Relaxed structures: monolayer Sb2Te3 on NiSi2(110)

The learned potential PET-MAD placed the sheet on the contact. DFT then relaxed the sheet and the contact's outer planes.

The sheet on a slab of the contact (Ni20Sb10Si40Te15), relaxed in r2SCAN+rVV10:
85
Lattice="0 7.3843 0 -10.6583 -3.6921 0 0 0 32.0257" pbc="T T F"
Si -7.994 0 7.046
Si -5.329 0 7.046
Si -2.665 0 7.046
Si 0 0 7.046
Si -7.994 3.692 7.046
Si -5.329 3.692 7.046
Si -2.665 3.692 7.046
Si 0 3.692 7.046
Ni -9.326 -1.846 7.14
Ni -9.326 1.846 7.14
Ni -3.997 1.846 7.14
Ni -3.997 5.538 7.14
Si -7.994 -1.846 8.961
Si -5.329 -1.846 8.961
Ni -6.661 0 9.034
Ni -1.332 0 9.034
Si -7.994 1.846 8.961
Si -5.329 1.846 8.961
Si -2.665 1.846 8.961
Si 0 1.846 8.961
Ni -6.661 3.692 9.034
Ni -1.332 3.692 9.034
Si -2.665 5.538 8.961
Si 0 5.538 8.961
Ni -9.326 -1.846 10.919
Si -7.994 0 10.894
Si -5.329 0 10.894
Si -2.665 0 10.894
Si 0 0 10.894
Ni -9.326 1.846 10.919
Ni -3.997 1.846 10.919
Si -7.994 3.692 10.894
Si -5.329 3.692 10.894
Si -2.665 3.692 10.894
Si 0 3.692 10.894
Ni -3.997 5.538 10.919
Ni -6.661 0 12.742
Ni -1.332 0 12.742
Ni -6.661 3.692 12.742
Ni -1.332 3.692 12.742
Si -7.994 -1.846 12.875
Si -5.329 -1.846 12.875
Si -7.994 1.846 12.875
Si -5.329 1.846 12.875
Si -2.665 1.846 12.875
Si 0 1.846 12.875
Si -2.665 5.538 12.875
Si 0 5.538 12.875
Ni -3.997 5.54 14.71
Ni -9.348 -1.846 14.784
Si -7.879 -0.032 14.763
Si -5.439 -0.007 14.771
Si -2.556 -0.007 14.77
Si -0.115 -0.032 14.762
Ni -9.304 1.847 14.785
Ni -3.997 1.851 14.808
Si -7.876 3.721 14.767
Si -5.439 3.703 14.76
Si -2.555 3.703 14.76
Si -0.117 3.721 14.768
Te -10.263 -1.886 17.421
Te -8.391 1.806 17.422
Te -3.998 1.849 17.504
Te -6.103 -1.839 17.607
Te -1.893 5.545 17.606
Sb -8.272 -0.636 19.253
Sb -3.997 -0.622 19.323
Sb -10.381 3.056 19.252
Sb -6.133 3.108 19.266
Sb -1.862 3.107 19.265
Te -3.998 4.26 21.138
Te -10.412 0.617 21.273
Te -6.138 0.605 21.333
Te -1.857 0.605 21.334
Te -8.242 4.309 21.273
Sb -10.423 -1.836 23.266
Sb -6.163 -1.834 23.271
Sb -3.997 1.784 23.295
Sb -8.229 1.856 23.267
Sb -1.829 5.551 23.272
Te -8.234 -0.634 24.96
Te -3.997 -0.611 24.982
Te -10.419 3.06 24.96
Te -6.143 3.06 24.98
Te -1.851 3.058 24.981

The sheet on a slab of the contact (Ni24Sb10Si48Te15), relaxed in r2SCAN+rVV10:
97
Lattice="0 7.3843 0 -10.6583 -3.6921 0 0 0 33.9356" pbc="T T F"
Si -7.994 -1.846 7.065
Si -5.329 -1.846 7.065
Ni -6.661 0 7.106
Ni -1.332 0 7.106
Si -7.994 1.846 7.065
Si -5.329 1.846 7.065
Si -2.665 1.846 7.065
Si 0 1.846 7.065
Ni -6.661 3.692 7.106
Ni -1.332 3.692 7.106
Si -2.665 5.538 7.065
Si 0 5.538 7.065
Si -7.994 0 8.925
Si -5.329 0 8.925
Si -2.665 0 8.925
Si 0 0 8.925
Si -7.994 3.692 8.925
Si -5.329 3.692 8.925
Si -2.665 3.692 8.925
Si 0 3.692 8.925
Ni -9.326 -1.846 9.084
Ni -9.326 1.846 9.084
Ni -3.997 1.846 9.084
Ni -3.997 5.538 9.084
Ni -6.661 0 10.845
Ni -1.332 0 10.845
Ni -6.661 3.692 10.845
Ni -1.332 3.692 10.845
Si -7.994 -1.846 10.926
Si -5.329 -1.846 10.926
Si -7.994 1.846 10.926
Si -5.329 1.846 10.926
Si -2.665 1.846 10.926
Si 0 1.846 10.926
Si -2.665 5.538 10.926
Si 0 5.538 10.926
Si -7.994 0 12.774
Si -5.329 0 12.774
Si -2.665 0 12.774
Si 0 0 12.774
Si -7.994 3.692 12.774
Si -5.329 3.692 12.774
Si -2.665 3.692 12.774
Si 0 3.692 12.774
Ni -9.326 -1.846 12.866
Ni -9.326 1.846 12.866
Ni -3.997 1.846 12.866
Ni -3.997 5.538 12.866
Ni -6.661 0 14.607
Ni -1.332 0 14.607
Ni -6.661 3.692 14.607
Ni -1.332 3.692 14.607
Si -7.994 -1.846 14.801
Si -5.329 -1.846 14.801
Si -7.994 1.846 14.801
Si -5.329 1.846 14.801
Si -2.665 1.846 14.801
Si 0 1.846 14.801
Si -2.665 5.538 14.801
Si 0 5.538 14.801
Si -5.435 0.008 16.649
Si -2.558 0.008 16.649
Ni -3.997 1.847 16.639
Si -0.11 3.663 16.65
Ni -9.304 -1.847 16.709
Si -7.88 0.025 16.657
Si -0.113 0.026 16.659
Ni -9.348 1.845 16.709
Si -7.884 3.663 16.651
Si -5.435 3.688 16.659
Si -2.559 3.686 16.659
Ni -3.996 5.543 16.732
Te -8.386 -1.882 19.316
Te -10.246 1.812 19.319
Te -3.988 5.539 19.403
Te -6.085 1.857 19.483
Te -1.885 1.856 19.485
Sb -10.371 -0.637 21.14
Sb -8.258 3.057 21.14
Sb -6.123 -0.582 21.154
Sb -1.849 -0.581 21.156
Sb -3.985 3.067 21.203
Te -3.987 0.565 23.022
Te -10.401 -3.075 23.153
Te -8.23 0.617 23.154
Te -6.127 4.3 23.214
Te -1.846 4.299 23.215
Sb -8.215 -1.833 25.147
Sb -10.413 1.858 25.148
Sb -6.151 1.862 25.154
Sb -1.82 1.862 25.154
Sb -3.985 5.477 25.18
Te -10.411 -0.629 26.84
Te -8.22 3.062 26.84
Te -6.133 -0.632 26.86
Te -1.838 -0.633 26.86
Te -3.986 3.084 26.867
